Relaxed point defects in RbTmW2O8 (C2/c)

Each is one defect in a periodic cell, named by the atoms that it adds and removes. Nearby atoms may have rearranged, and its site needn't be the most stable one. Unless it was free, the lattice is the bulk crystal's, which may come from another functional.

W in place of one O atom (O63Rb8Tm8W17, charge +8), loosely relaxed in r2SCAN:
96
Lattice="-10.6431 0 0.0013 -0.8771 0 -11.4165 4.883 -10.3351 -5.7089" pbc="T T T"
O -0.953 -9.442 -16.095
Tm -2.619 -7.832 -15.676
W -5.636 -10.322 -15.643
W 0.512 -10.272 -15.603
O -4.092 -9.519 -15.314
O -0.47 -6.858 -15.137
O -6.771 -9.501 -14.418
O -3.389 -6.239 -14.419
O 1.077 -9.17 -14.105
O -6.075 -5.883 -13.914
O -1.985 -8.673 -13.582
Tm 0.165 -7.292 -13.193
O 1.946 -6.087 -13.205
W 2.601 -10.314 -13.114
W -2.85 -5.036 -12.966
Rb -4.864 -8.204 -12.753
Rb 0.243 -3.267 -12.842
W -7.203 -5.189 -12.737
O -1.306 -5.858 -12.554
O -2.738 -3.395 -12.152
O 2.512 -8.58 -12.008
O -3.908 -5.798 -11.761
O -5.844 -3.976 -11.593
O -0.714 -9.413 -11.544
O -9.299 -1.036 -11.424
O -6.525 -6.278 -11.232
O -1.234 -1.074 -11.153
O -8.599 -4.676 -11.066
W 1.127 -9.007 -10.781
O 0.736 -7.16 -10.757
O -4.38 -1.537 -10.73
O -5.837 -9.615 -10.422
O -3.065 -9.632 -10.253
O -0.509 -4.4 -10.339
W -5.214 -5.112 -10.127
Rb -2.186 -7.046 -10.043
Tm -2.079 -2.837 -9.996
Rb -7.459 -2.289 -9.903
W 0.953 -5.262 -9.813
Tm -6.872 -7.75 -9.714
O -3.754 -4.207 -9.677
O 2.15 -9.305 -9.416
O -0.341 -9.198 -9.253
O -4.964 -6.799 -9.265
O -10.486 -1.61 -9.124
O -6.36 -4.517 -8.9
O 2.331 -6.377 -8.76
O -2.931 -1.116 -8.685
O -9.147 -4.081 -8.471
O -5.683 -0.812 -8.406
O -0.384 -5.957 -8.279
O -1.592 -3.51 -7.906
O -6.572 -8.595 -7.676
O -3.019 -5.955 -7.503
O -8.359 -0.698 -7.408
W -7.745 -5.189 -7.273
W -6.744 -0.013 -7.244
Rb 0.738 -8.224 -7.057
W -1.49 -5.145 -7.111
Rb -4.562 -3.119 -7.119
Tm -9.888 -2.429 -7.145
Tm -4.596 -7.389 -6.986
O -2.629 -8.88 -6.889
O -6.227 -5.973 -6.765
O -0.951 -0.918 -6.764
W 3.884 -10.152 -6.724
O -7.719 -3.524 -6.492
O 1.788 -5.913 -6.104
O -0.122 -4.042 -5.959
O -3.488 -0.395 -5.993
O -5.245 -9.169 -5.689
O -6.486 -1.31 -5.682
O -0.969 -6.3 -5.623
O 2.615 -9.52 -5.386
O -2.796 -4.411 -5.377
O -3.894 -6.839 -4.964
O -9.435 -1.795 -4.88
O -5.405 -4.414 -4.652
W 0.358 -5.164 -4.49
Rb -6.992 -7.153 -4.275
Tm -7.088 -3.215 -4.312
Rb -1.877 -2.017 -4.303
W -3.845 -5.173 -4.169
W -6.149 -0.263 -4.176
W -9.449 -0.255 -4.017
O 1.935 -4.501 -3.949
O -5.118 -1.534 -3.494
O -0.671 -4.372 -3.287
O -7.58 -1.064 -2.976
O -3.341 -3.962 -2.7
O -10.023 -0.426 -2.275
O -6.613 -3.577 -2.124
O -2.246 -0.81 -1.771
Tm -4.012 -2.365 -1.342
W -7.386 -0.311 -1.224
O -5.744 -0.798 -0.901

W in place of one O atom (O63Rb8Tm8W17, charge -2), loosely relaxed in r2SCAN:
96
Lattice="-10.6431 0 0.0013 -0.8771 0 -11.4165 4.883 -10.3351 -5.7089" pbc="T T T"
O -0.703 -8.866 -16.009
Tm -2.623 -7.966 -15.671
O -4.196 -9.499 -15.374
O -0.001 -6.639 -14.886
O 3.85 -9.685 -14.637
O -3.374 -6.308 -14.439
O 1.202 -9.156 -14.059
O -6.059 -5.955 -13.944
O -2.063 -8.59 -13.529
O 1.993 -6.05 -13.135
W 2.538 -10.311 -13.023
W -2.764 -5.148 -12.943
Rb 0.316 -3.152 -12.862
Rb -4.999 -8.341 -12.836
Tm 0.355 -7.528 -12.832
W -1.937 -10.231 -12.694
W -7.138 -5.187 -12.722
O -1.254 -6.018 -12.521
O 2.764 -8.725 -12.127
O -2.596 -3.558 -12.096
O -3.856 -5.918 -11.733
O -0.508 -9.167 -11.595
O -5.787 -4.08 -11.612
O -9.319 -0.928 -11.624
O -6.569 -6.324 -11.226
O -1.324 -1.182 -11.245
O -8.496 -4.455 -11.079
O -4.87 -1.47 -11.066
O -3.192 -9.628 -11.04
O 0.896 -6.832 -10.676
O -5.78 -9.437 -10.3
O -0.45 -4.337 -10.312
W -10.54 -0.106 -10.151
W -5.184 -5.188 -10.112
Tm 3.243 -8.023 -10.002
Rb -2.076 -7.276 -9.953
Tm -1.995 -2.817 -9.95
W 1.058 -5.202 -9.866
Rb -7.533 -2.179 -9.803
W -4.387 -0.017 -9.789
O 1.613 -9.489 -9.713
O -3.722 -4.227 -9.694
O -5.017 -6.801 -9.275
O 0.151 -1.728 -9.242
O -0.954 -9.697 -8.889
O -6.285 -4.448 -8.882
O 2.461 -6.267 -8.766
O -3.011 -1.19 -8.794
O -3.653 -9.172 -8.351
O -9.039 -4.037 -8.359
O -5.717 -0.566 -8.3
O -0.309 -5.864 -8.216
O 3.752 -8.678 -7.843
O -1.681 -3.582 -7.835
O -2.881 -6.157 -7.4
O -8.289 -0.837 -7.438
Rb 0.973 -8.041 -7.34
W -7.615 -5.094 -7.259
Tm -4.627 -7.578 -7.165
Rb -4.54 -3.058 -7.143
Tm -9.878 -2.328 -7.107
W 3.796 -10.33 -6.984
W -1.428 -5.173 -6.987
O -6.148 -6.031 -6.802
O -0.876 -0.916 -6.844
O -1.781 -8.855 -6.39
O -7.433 -3.474 -6.447
O -3.465 -0.712 -6.099
O 1.915 -5.811 -6.041
W -0.359 -10.289 -5.911
O -5.348 -9.236 -5.887
O -0.065 -4.004 -5.921
O -6.154 -1.122 -5.57
O -0.797 -6.273 -5.466
O 2.548 -9.712 -5.441
O -2.772 -4.465 -5.382
O -3.964 -6.869 -5.012
O -9.387 -1.599 -4.992
O -5.361 -4.367 -4.598
W 0.564 -5.131 -4.387
W -4.786 -0.042 -4.44
Rb -7.01 -7.307 -4.304
Tm -6.897 -2.778 -4.287
Rb -1.655 -2.028 -4.316
W -3.851 -5.241 -4.168
W -9.196 -0.027 -4.075
O -8.609 -4.167 -3.995
O -4.695 -1.724 -3.647
O -0.583 -4.413 -3.199
O -7.808 -1.24 -2.993
O -3.251 -4.07 -2.691
O 0.144 -0.677 -2.494
O -6.363 -3.549 -2.144
O -2.464 -0.976 -1.859
Tm -4.221 -2.435 -1.592
W -7.314 -0.172 -1.441

W in place of one O atom (O63Rb8Tm8W17, charge +3, atomic moments summing to 0.8 μB), loosely relaxed in r2SCAN:
96
Lattice="-10.6431 0 0.0013 -0.8771 0 -11.4165 4.883 -10.3351 -5.7089" pbc="T T T"
O -0.813 -9.472 -16.027
W -5.584 -10.301 -15.637
Tm -2.392 -7.921 -15.612
O -4.044 -9.503 -15.318
O -0.233 -6.824 -14.996
O -6.758 -9.511 -14.547
O -3.389 -6.303 -14.47
O 1.192 -9.221 -14.08
O -6.087 -5.895 -13.924
O -1.957 -8.691 -13.538
O 1.951 -6.014 -13.14
W -2.821 -5.142 -12.975
W 2.537 -10.32 -12.934
Tm 0.323 -7.519 -12.853
Rb 0.317 -3.561 -12.857
Rb -4.944 -8.224 -12.807
W -1.808 -10.332 -12.75
W -7.169 -5.143 -12.726
O -1.292 -6.001 -12.56
O 2.689 -8.713 -12.107
O -2.631 -3.517 -12.142
O -3.899 -5.886 -11.769
O -0.479 -9.218 -11.61
O -5.816 -4.035 -11.599
O -0.95 -1.2 -11.391
O -6.594 -6.297 -11.225
O -3.194 -9.575 -11.007
O -8.505 -4.443 -11.033
O 0.882 -6.819 -10.71
O -4.393 -1.665 -10.689
O -5.841 -9.47 -10.36
O -0.475 -4.325 -10.291
W -5.248 -5.185 -10.096
Tm 3.17 -7.931 -10.038
Rb -2.092 -7.145 -10.032
Tm -2.126 -2.879 -10.002
Rb -7.432 -2.077 -9.962
W 1.034 -5.206 -9.856
W -4.247 -0.061 -9.85
O 1.553 -9.465 -9.657
O -3.729 -4.319 -9.678
O -5.055 -6.808 -9.273
O -10.312 -1.6 -9.212
O -1.137 -9.617 -9.034
O -6.339 -4.434 -8.9
O -2.844 -1.135 -8.76
O 2.39 -6.3 -8.737
O -9.043 -4.027 -8.366
O -5.595 -0.745 -8.25
O -3.919 -9.272 -8.216
O -0.307 -5.91 -8.216
O 3.768 -8.658 -7.887
O -1.59 -3.538 -7.887
O -2.913 -6.034 -7.471
O -8.225 -0.82 -7.428
W -1.969 -10.07 -7.347
W -7.702 -5.112 -7.242
Rb 0.85 -8.224 -7.139
Tm -4.578 -7.365 -7.124
Rb -4.544 -3.141 -7.138
Tm -9.829 -2.371 -7.111
W 3.767 -10.197 -6.994
W -1.411 -5.14 -7.041
O -6.191 -5.981 -6.8
O -0.853 -0.868 -6.807
O -7.555 -3.499 -6.398
O -2.048 -8.628 -6.323
O 1.852 -5.891 -6.062
O -3.484 -0.736 -6.02
O -5.174 -9.25 -5.876
O -0.068 -4.026 -5.916
O -0.83 -6.298 -5.541
O -6.184 -1.153 -5.527
O 2.702 -9.675 -5.364
O -2.776 -4.474 -5.381
O -4.107 -6.804 -4.997
O -9.322 -1.629 -5.016
O -5.376 -4.283 -4.588
W -4.749 -0.068 -4.471
W 0.503 -5.192 -4.431
Rb -7.02 -7.165 -4.26
Tm -6.992 -2.847 -4.26
Rb -1.735 -2.121 -4.324
W -3.879 -5.196 -4.178
W -9.251 -0.018 -4.232
O -8.627 -4.323 -3.986
O -4.691 -1.62 -3.525
O -0.606 -4.447 -3.25
O -8.038 -1.147 -2.791
O -3.295 -4.04 -2.675
O -0.047 -0.902 -2.65
O -6.494 -3.522 -2.132
O -2.537 -0.87 -1.753
Tm -4.066 -2.404 -1.414
W -9.298 -0.52 -1.277
O -5.734 -0.909 -0.956

W in place of one O atom (O63Rb8Tm8W17, charge +1, atomic moments summing to 0.9 μB), loosely relaxed in r2SCAN:
96
Lattice="-10.6431 0 0.0013 -0.8771 0 -11.4165 4.883 -10.3351 -5.7089" pbc="T T T"
O -0.876 -9.489 -16.004
Tm -2.425 -7.943 -15.617
O -4.029 -9.513 -15.297
O -0.227 -6.829 -14.991
O 3.82 -9.605 -14.602
O -3.401 -6.306 -14.472
O 1.15 -9.218 -14.078
O -6.09 -5.898 -13.927
O -1.98 -8.693 -13.526
O 1.95 -6.03 -13.142
W 2.608 -10.297 -13.005
W -2.829 -5.156 -12.969
Tm 0.321 -7.533 -12.854
Rb 0.3 -3.484 -12.854
Rb -4.969 -8.267 -12.834
W -1.825 -10.334 -12.733
W -7.177 -5.148 -12.729
O -1.305 -6.025 -12.559
O 2.739 -8.701 -12.138
O -2.631 -3.544 -12.129
O -3.911 -5.906 -11.767
O -0.478 -9.219 -11.62
O -5.821 -4.034 -11.611
O -1.083 -1.172 -11.341
O -6.597 -6.295 -11.225
O -3.192 -9.607 -11.025
O -8.513 -4.454 -11.039
O 0.863 -6.825 -10.711
O -4.414 -1.67 -10.68
O -5.815 -9.484 -10.334
O -0.482 -4.334 -10.287
W -5.251 -5.166 -10.1
Tm 3.216 -7.954 -10.019
Rb -2.112 -7.185 -10.021
Tm -2.104 -2.828 -10.021
Rb -7.437 -2.056 -10.019
W -10.399 -0.062 -9.978
W 1.026 -5.215 -9.861
W -4.28 -0.055 -9.848
O 1.605 -9.464 -9.677
O -3.733 -4.302 -9.691
O -5.065 -6.786 -9.272
O -10.308 -1.684 -9.206
O -1.055 -9.631 -9.039
O -6.344 -4.412 -8.903
O -2.895 -1.155 -8.75
O 2.394 -6.304 -8.743
O -9.048 -4.044 -8.363
O -3.824 -9.198 -8.309
O -0.318 -5.923 -8.213
O -5.629 -0.756 -8.236
O 3.796 -8.612 -7.859
O -1.602 -3.551 -7.887
O -2.927 -6.034 -7.461
O -8.234 -0.841 -7.421
W -1.983 -10.057 -7.334
Rb 0.845 -8.251 -7.153
W -7.703 -5.118 -7.241
Tm -4.601 -7.4 -7.125
Rb -4.537 -3.115 -7.135
Tm -9.816 -2.378 -7.1
W 3.77 -10.181 -6.963
W -1.422 -5.146 -7.038
O -6.182 -5.963 -6.803
O -0.825 -0.895 -6.8
O -7.56 -3.508 -6.393
O -2.057 -8.594 -6.324
O 1.856 -5.908 -6.06
O -3.443 -0.694 -6.066
O -0.066 -4.035 -5.913
O -5.255 -9.178 -5.817
O -0.838 -6.299 -5.531
O -6.17 -1.16 -5.528
O 2.604 -9.639 -5.366
O -2.776 -4.451 -5.378
O -4.104 -6.779 -5.005
O -9.271 -1.669 -4.979
O -5.382 -4.266 -4.579
W -4.706 -0.073 -4.489
W 0.5 -5.201 -4.423
Rb -6.996 -7.215 -4.257
Rb -1.712 -2.085 -4.313
W -3.885 -5.176 -4.177
Tm -7.026 -2.806 -4.239
W -9.219 -0.039 -4.192
O -8.63 -4.331 -3.984
O -4.641 -1.639 -3.567
O -0.61 -4.456 -3.244
O -7.977 -1.119 -2.805
O -3.292 -4.041 -2.668
O -0.029 -0.898 -2.595
O -6.512 -3.535 -2.139
O -2.531 -0.885 -1.752
Tm -4.057 -2.36 -1.417
W -9.291 -0.361 -1.218
O -5.66 -0.882 -1

W in place of one O atom (O63Rb8Tm8W17, charge +5, atomic moments summing to 0.9 μB), loosely relaxed in r2SCAN:
96
Lattice="-10.6431 0 0.0013 -0.8771 0 -11.4165 4.883 -10.3351 -5.7089" pbc="T T T"
O -0.879 -9.461 -16.032
W 0.606 -10.305 -15.6
Tm -2.49 -7.903 -15.597
O -4.135 -9.473 -15.253
O -0.362 -6.877 -14.99
O -6.78 -9.58 -14.545
O -3.43 -6.245 -14.472
O 1.152 -9.211 -14.102
O -6.104 -5.822 -13.948
O -1.987 -8.713 -13.461
W 2.727 -10.324 -13.177
O 1.956 -6.115 -13.174
W -2.845 -5.093 -12.998
Tm 0.247 -7.46 -12.88
Rb -4.908 -8.226 -12.792
W -7.239 -5.126 -12.761
Rb 0.282 -3.14 -12.837
O -1.339 -5.956 -12.564
O -2.721 -3.445 -12.165
O 2.376 -8.965 -11.893
O -3.948 -5.836 -11.816
O -5.848 -3.989 -11.633
O -9.214 -0.794 -11.623
O -0.513 -9.237 -11.486
O -6.593 -6.293 -11.281
O -1.236 -1.088 -11.23
O -8.576 -4.515 -11.115
O 0.694 -6.846 -10.741
O -4.326 -1.6 -10.711
W 1.04 -10.067 -10.601
O -3.136 -9.64 -10.643
O -5.82 -9.601 -10.404
O -0.532 -4.312 -10.348
W -5.273 -5.163 -10.156
W -10.437 -0.03 -10.089
Rb -2.195 -6.944 -10.049
Tm -2.132 -2.849 -10.021
Rb -7.454 -2.212 -9.993
W -1.297 -10.309 -9.881
Tm -7.144 -7.823 -9.853
W 0.943 -5.243 -9.934
O -3.765 -4.309 -9.711
O 1.945 -9.251 -9.333
O -5.1 -6.838 -9.3
O -10.407 -1.62 -9.237
O -6.379 -4.473 -8.952
O 2.338 -6.317 -8.774
O -2.912 -1.154 -8.726
O -1.626 -9.111 -8.474
O -9.104 -4.07 -8.447
O -5.657 -0.808 -8.356
O -0.37 -5.894 -8.234
O -1.593 -3.516 -7.875
O -6.66 -8.565 -7.738
O -2.987 -6.015 -7.457
O -8.338 -0.808 -7.537
W -7.806 -5.153 -7.282
Rb -4.602 -3.205 -7.188
Tm -9.886 -2.486 -7.197
W -6.774 -0.097 -7.183
Rb 0.706 -8.233 -7.133
W -2.212 -10.331 -6.979
Tm -4.697 -7.311 -7.01
W -1.47 -5.142 -7.049
W 3.928 -10.166 -6.848
O -6.234 -5.882 -6.785
O -0.765 -0.852 -6.816
O -7.755 -3.504 -6.462
O -2.312 -8.76 -6.146
O 1.788 -5.942 -6.089
O -3.314 -1.002 -6.138
O -0.101 -4.064 -5.902
O -5.264 -9.142 -5.782
O -6.439 -1.262 -5.675
O -0.911 -6.318 -5.547
O 2.63 -9.555 -5.418
O -2.796 -4.425 -5.377
O -4.157 -6.732 -4.971
O -9.422 -1.792 -4.942
O -5.394 -4.189 -4.616
W 0.424 -5.243 -4.422
Rb -7.03 -7.159 -4.266
Tm -7.149 -3.031 -4.333
Rb -1.619 -2.171 -4.253
W -3.912 -5.121 -4.174
W -9.382 -0.249 -4.086
O 1.978 -4.464 -3.963
O -4.662 -1.059 -3.612
O -0.617 -4.435 -3.226
O -7.644 -0.968 -2.979
O -3.313 -3.941 -2.704
O -10.168 -0.45 -2.388
O -6.625 -3.526 -2.179
O -2.266 -0.821 -1.804
Tm -3.93 -2.355 -1.338
O -5.58 -0.807 -0.921

W in place of one O atom (O63Rb8Tm8W17, charge +7, atomic moments summing to 0.9 μB), loosely relaxed in r2SCAN:
96
Lattice="-10.6431 0 0.0013 -0.8771 0 -11.4165 4.883 -10.3351 -5.7089" pbc="T T T"
O -0.933 -9.424 -16.103
Tm -2.619 -7.838 -15.672
W -5.644 -10.325 -15.64
W 0.521 -10.281 -15.614
O -4.097 -9.519 -15.325
O -0.438 -6.845 -15.091
O -6.766 -9.513 -14.426
O -3.397 -6.24 -14.423
O 1.093 -9.174 -14.132
O -6.091 -5.881 -13.915
O -2.016 -8.676 -13.64
O 1.93 -6.084 -13.2
W 2.571 -10.327 -13.087
Tm 0.171 -7.35 -13.118
W -2.848 -5.043 -12.962
Rb -4.872 -8.21 -12.763
Rb 0.243 -3.266 -12.828
W -7.221 -5.187 -12.737
O -1.316 -5.885 -12.549
O -2.721 -3.412 -12.141
O 2.44 -8.623 -12.006
O -3.923 -5.802 -11.767
O -0.743 -9.303 -11.626
O -5.855 -3.976 -11.595
O -9.291 -1.027 -11.449
O -6.538 -6.283 -11.238
O -1.22 -1.085 -11.16
O -8.603 -4.669 -11.062
O -4.387 -1.544 -10.751
W 1.08 -9.08 -10.685
O 0.718 -7.131 -10.705
O -5.806 -9.612 -10.424
O -3.031 -9.642 -10.336
O -0.513 -4.419 -10.326
W -5.228 -5.115 -10.13
Rb -2.214 -7.025 -10.026
Tm -2.073 -2.843 -9.988
Rb -7.483 -2.288 -9.907
W 0.946 -5.318 -9.837
Tm -6.908 -7.776 -9.742
O -3.758 -4.219 -9.681
O 2.15 -9.377 -9.361
O -4.995 -6.804 -9.271
O -0.44 -9.064 -9.22
O -10.477 -1.624 -9.135
O -6.363 -4.506 -8.902
O 2.345 -6.388 -8.747
O -2.944 -1.12 -8.7
O -9.151 -4.122 -8.458
O -5.688 -0.801 -8.43
O -0.391 -5.96 -8.248
O -1.587 -3.514 -7.896
O -6.567 -8.603 -7.694
O -3.023 -5.952 -7.481
O -8.355 -0.71 -7.398
W -7.757 -5.182 -7.267
W -6.745 -0.002 -7.257
Tm -9.892 -2.447 -7.156
W -1.488 -5.145 -7.087
Rb -4.563 -3.121 -7.128
Rb 0.755 -8.216 -7.045
Tm -4.608 -7.389 -6.992
O -2.651 -8.864 -6.906
O -6.23 -5.967 -6.766
O -0.947 -0.914 -6.767
W 3.906 -10.161 -6.738
O -7.716 -3.515 -6.489
O 1.79 -5.908 -6.083
O -3.502 -0.454 -6.006
O -0.124 -4.042 -5.937
O -5.253 -9.167 -5.69
O -6.392 -1.291 -5.718
O -0.957 -6.301 -5.597
O 2.627 -9.537 -5.409
O -2.801 -4.408 -5.364
O -3.914 -6.831 -4.962
O -9.408 -1.795 -4.892
O -5.411 -4.395 -4.642
W 0.375 -5.169 -4.462
Rb -7.005 -7.159 -4.268
Tm -7.08 -3.163 -4.314
Rb -1.855 -2.022 -4.304
W -3.856 -5.17 -4.161
W -6.055 -0.218 -4.213
W -9.396 -0.246 -4.041
O 1.943 -4.462 -3.949
O -5.065 -1.504 -3.46
O -0.666 -4.374 -3.265
O -7.541 -1.038 -3.004
O -3.343 -3.963 -2.692
O -9.972 -0.404 -2.288
O -6.619 -3.571 -2.125
O -2.211 -0.849 -1.767
Tm -4.035 -2.355 -1.36
W -7.387 -0.296 -1.252
O -5.745 -0.775 -0.901

W in place of one O atom (O63Rb8Tm8W17, charge -1, atomic moments summing to 0.9 μB), loosely relaxed in r2SCAN:
96
Lattice="-10.6431 0 0.0013 -0.8771 0 -11.4165 4.883 -10.3351 -5.7089" pbc="T T T"
O -0.704 -8.86 -16.015
Tm -2.624 -7.953 -15.679
O -4.193 -9.51 -15.382
O -0.009 -6.633 -14.872
O 3.841 -9.673 -14.647
O -3.372 -6.307 -14.444
O 1.19 -9.162 -14.063
O -6.048 -5.972 -13.93
O -2.074 -8.615 -13.536
O 1.999 -6.037 -13.127
W 2.519 -10.313 -13.02
W -2.769 -5.153 -12.935
Rb 0.324 -3.166 -12.856
Rb -4.998 -8.353 -12.836
Tm 0.366 -7.52 -12.825
W -1.92 -10.246 -12.713
W -7.119 -5.196 -12.726
O -1.258 -6.023 -12.52
O 2.747 -8.731 -12.129
O -2.593 -3.566 -12.084
O -3.863 -5.931 -11.746
O -0.511 -9.172 -11.6
O -5.781 -4.084 -11.617
O -9.325 -0.93 -11.639
O -6.562 -6.331 -11.217
O -1.322 -1.178 -11.245
O -8.481 -4.452 -11.067
O -4.884 -1.475 -11.054
O -3.186 -9.62 -11.037
O 0.909 -6.834 -10.674
O -5.78 -9.441 -10.285
O -0.436 -4.347 -10.306
W -5.189 -5.184 -10.103
W -10.552 -0.093 -10.145
Tm 3.229 -8.022 -10.003
Rb -2.074 -7.261 -9.952
W 1.077 -5.201 -9.866
Tm -1.985 -2.824 -9.949
Rb -7.546 -2.169 -9.813
W -4.383 -0.011 -9.805
O 1.608 -9.508 -9.723
O -3.708 -4.259 -9.695
O -5.005 -6.789 -9.263
O 0.15 -1.718 -9.251
O -0.963 -9.689 -8.88
O -6.288 -4.433 -8.903
O 2.469 -6.266 -8.763
O -3.013 -1.193 -8.811
O -3.66 -9.167 -8.352
O -9.03 -4.036 -8.349
O -5.715 -0.601 -8.306
O -0.296 -5.868 -8.212
O 3.732 -8.692 -7.848
O -1.655 -3.571 -7.836
Rb 0.97 -8.04 -7.35
O -2.873 -6.129 -7.395
O -8.286 -0.84 -7.431
Tm -4.611 -7.562 -7.161
W -7.629 -5.099 -7.241
Rb -4.535 -3.079 -7.145
Tm -9.894 -2.324 -7.11
W 3.807 -10.334 -6.989
W -1.405 -5.166 -6.993
O -0.883 -0.901 -6.853
O -6.145 -6.017 -6.813
O -1.822 -8.85 -6.384
O -7.419 -3.487 -6.431
O -3.476 -0.725 -6.112
O 1.91 -5.825 -6.04
W -0.364 -10.276 -5.937
O -5.352 -9.232 -5.892
O -0.059 -4.002 -5.917
O -6.159 -1.122 -5.569
O -0.795 -6.265 -5.462
O 2.542 -9.701 -5.442
O -2.76 -4.444 -5.37
O -3.955 -6.86 -5.02
O -9.401 -1.588 -4.998
O -5.356 -4.389 -4.587
W 0.552 -5.125 -4.371
W -4.803 -0.04 -4.432
Rb -7.011 -7.292 -4.304
Tm -6.894 -2.789 -4.281
Rb -1.658 -2.014 -4.314
W -3.831 -5.235 -4.177
W -9.185 -0.016 -4.094
O -8.611 -4.174 -3.996
O -4.7 -1.722 -3.642
O -0.59 -4.401 -3.193
O -7.816 -1.231 -3.011
O -3.25 -4.074 -2.682
O 0.139 -0.683 -2.478
O -6.365 -3.56 -2.144
O -2.471 -0.97 -1.843
Tm -4.208 -2.45 -1.587
W -7.338 -0.161 -1.451

W in place of one Rb atom (O64Rb7Tm8W17, charge +5), loosely relaxed in r2SCAN:
96
Lattice="-10.6431 0 0.0013 -0.8771 0 -11.4165 4.883 -10.3351 -5.7089" pbc="T T T"
O -0.974 -9.461 -16.015
W -5.719 -10.233 -15.736
O -4.477 -8.845 -15.03
O -0.099 -6.751 -14.955
O 3.705 -9.647 -14.617
O -3.234 -6.355 -14.631
O 1.087 -9.22 -14.108
O -5.823 -6.379 -13.755
O -2.552 -8.602 -13.355
W -4.419 -7.664 -13.376
O -8.52 -6.057 -13.21
W -2.493 -5.081 -13.156
Tm 0.529 -7.528 -12.8
W -1.892 -10.279 -12.746
Rb 0.499 -3.194 -12.744
O -1.107 -6.009 -12.559
W -7.065 -5.265 -12.604
O -5.152 -8.694 -12.263
O -3.696 -6.338 -12.196
O 2.543 -8.703 -12.117
O -2.533 -3.67 -12.072
O -0.612 -9.142 -11.652
O -5.576 -4.22 -11.617
O -9.119 -0.521 -11.567
O -6.492 -6.39 -11.152
O -8.298 -4.538 -11.111
O -1.234 -1.098 -11.044
O 0.959 -6.792 -10.689
O -4.552 -1.628 -10.732
O -0.278 -4.208 -10.287
O -5.898 -9.646 -10.075
Tm 3.175 -8.046 -10.019
Rb -2.063 -7.197 -10.021
W -5.187 -5.261 -10.007
Rb -7.421 -2.111 -9.973
Tm -2.088 -2.873 -9.949
W -4.381 -0.055 -9.856
W 1.158 -5.186 -9.84
O 1.514 -9.513 -9.69
O -3.609 -4.47 -9.735
O -4.952 -6.88 -9.236
O -10.126 -1.391 -9.178
O -1.075 -9.624 -8.909
O -6.243 -4.439 -8.852
O -3.03 -1.166 -8.76
O 2.487 -6.313 -8.739
O -3.702 -9.296 -8.506
O -0.204 -5.86 -8.28
O -8.922 -4.02 -8.345
O -5.724 -0.681 -8.266
O 3.601 -8.887 -7.869
O -1.416 -3.457 -7.908
O -2.81 -5.933 -7.501
O -8.279 -0.809 -7.319
Rb 0.773 -8.259 -7.194
Tm -4.389 -7.508 -7.165
W -7.593 -5.156 -7.209
Rb -4.523 -3.108 -7.164
W -2.45 0.001 -7.243
W -1.295 -5.092 -7.084
Tm -9.92 -2.298 -7.095
W 3.717 -10.29 -6.781
O -6.132 -6.115 -6.833
O -0.979 -0.894 -6.789
O -2.225 -8.595 -6.595
O -7.335 -3.582 -6.35
O -3.619 -0.721 -6.085
O 1.904 -5.878 -6.002
O -5.367 -9.173 -5.919
O 0.003 -3.995 -5.878
O -0.751 -6.264 -5.586
O -2.684 -4.313 -5.454
O -6.416 -0.987 -5.479
O 2.537 -9.614 -5.37
O -3.864 -6.738 -5.14
O -9.305 -1.574 -4.939
Tm -1.664 -7.938 -4.589
O -5.316 -4.405 -4.563
W 0.662 -5.204 -4.459
W -4.878 -0.013 -4.423
Rb -6.911 -7.195 -4.306
W -3.727 -5.134 -4.29
Tm -6.892 -2.823 -4.258
Rb -1.793 -2.01 -4.273
O -8.563 -4.263 -3.934
O -4.758 -1.672 -3.65
W -9.565 -0.342 -3.645
O -0.547 -4.431 -3.211
O -7.825 -1.28 -2.834
O -3.228 -4.125 -2.687
O 0.056 -0.976 -2.289
O -6.177 -3.704 -2.132
O -2.48 -1.019 -1.626
Tm -4.184 -2.461 -1.457
W -7.195 -0.006 -1.527
O -5.7 -0.856 -1.096
